Relaxed point defects in Hf2CuN3 (R-3m)

Each is one defect in a periodic cell, named by the atoms that it adds and removes. Nearby atoms may have rearranged, and its site needn't be the most stable one. Unless it was free, the lattice is the bulk crystal's, which may come from another functional.

One N vacancy (Cu16Hf32N47, net moment 0.6 μB), relaxed in r2SCAN:
95
Lattice="6.5509 -3.7822 -8.3188 0 7.5643 -8.3188 0 0 24.9563" pbc="T T T"
Cu 4.96 2.864 -12.477
N 4.92 2.841 -10.627
Hf 4.91 0.948 -9.746
Hf 3.276 3.778 -9.746
N 3.302 1.907 -8.307
Hf 4.876 2.815 -6.911
N 4.912 0.947 -6.009
N 3.276 3.78 -6.009
Cu 4.93 1.078 -4.169
Cu 3.399 3.731 -4.169
N 3.281 -1.894 -2.316
N 1.636 0.944 -2.319
N 4.917 0.943 -2.322
N 0 3.788 -2.316
N 3.275 3.787 -2.322
Hf 1.64 -0.947 -1.432
Hf 4.917 -0.944 -1.427
Hf 0 1.894 -1.432
Hf 3.276 1.891 -1.437
Hf 1.641 4.731 -1.427
N 4.925 -2.843 0.032
N 3.282 0.003 -0.005
N 1.643 2.84 -0.005
N 4.923 2.842 -0.023
N 0 5.686 0.032
Hf 3.277 -1.892 1.423
Hf 1.638 0.946 1.426
Hf 4.913 0.947 1.416
Hf 0 3.784 1.423
Hf 3.277 3.781 1.416
N 1.637 -0.945 2.312
N 4.915 -0.945 2.31
N 0 1.89 2.312
N 3.281 1.894 2.309
N 1.639 4.729 2.31
Cu 5.02 -1.027 4.15
Cu 1.591 -0.918 4.161
Cu 0 1.837 4.161
Cu 3.28 1.893 4.156
Cu 1.621 4.861 4.15
N 1.631 -0.941 6.011
N 4.909 -0.947 5.997
N 0 1.883 6.011
N 3.27 1.888 6.003
N 1.634 4.725 5.997
Hf 4.937 -2.85 6.853
Hf 0 0 6.926
Hf 3.275 -0.004 6.892
Hf 1.634 2.838 6.892
Hf 4.911 2.835 6.887
Hf 0 5.7 6.853
N 3.249 -1.876 8.33
N 4.913 0.939 8.314
N 0 3.751 8.33
N 3.269 3.785 8.314
N 1.626 0.939 8.351
Hf 1.675 -0.967 9.727
Hf 4.915 -0.946 9.735
Hf 0 1.934 9.727
Hf 3.274 1.89 9.742
Hf 1.638 4.729 9.735
N 4.915 -2.838 10.622
N 3.275 -0.002 10.629
N 1.636 2.837 10.629
N 4.914 2.837 10.63
N 0 5.675 10.622
Cu 0 0 12.161
Cu 4.916 -2.838 12.47
Cu 3.152 -0.052 12.469
Cu 1.531 2.755 12.469
Cu 0 5.676 12.47
N 0 0 14.196
N 4.915 -2.838 14.319
N 3.276 0.004 14.315
N 1.642 2.835 14.315
N 0 5.676 14.319
Hf 3.275 -1.891 15.2
Hf 1.614 0.932 15.172
Hf 0 3.781 15.2
N 1.628 -0.94 16.614
N 4.907 -0.942 16.633
N 0 1.88 16.614
N 1.638 4.721 16.633
Hf 0 0 18.043
Hf 4.913 -2.836 18.064
Hf 3.274 -0.001 18.053
Hf 1.636 2.836 18.053
Hf 0 5.673 18.064
N 3.27 -1.888 18.947
N 1.636 0.945 18.94
N 0 3.776 18.947
Cu 3.271 -1.889 20.794
Cu 1.635 0.944 20.789
Cu 0 3.777 20.794
N 0 0 24.953
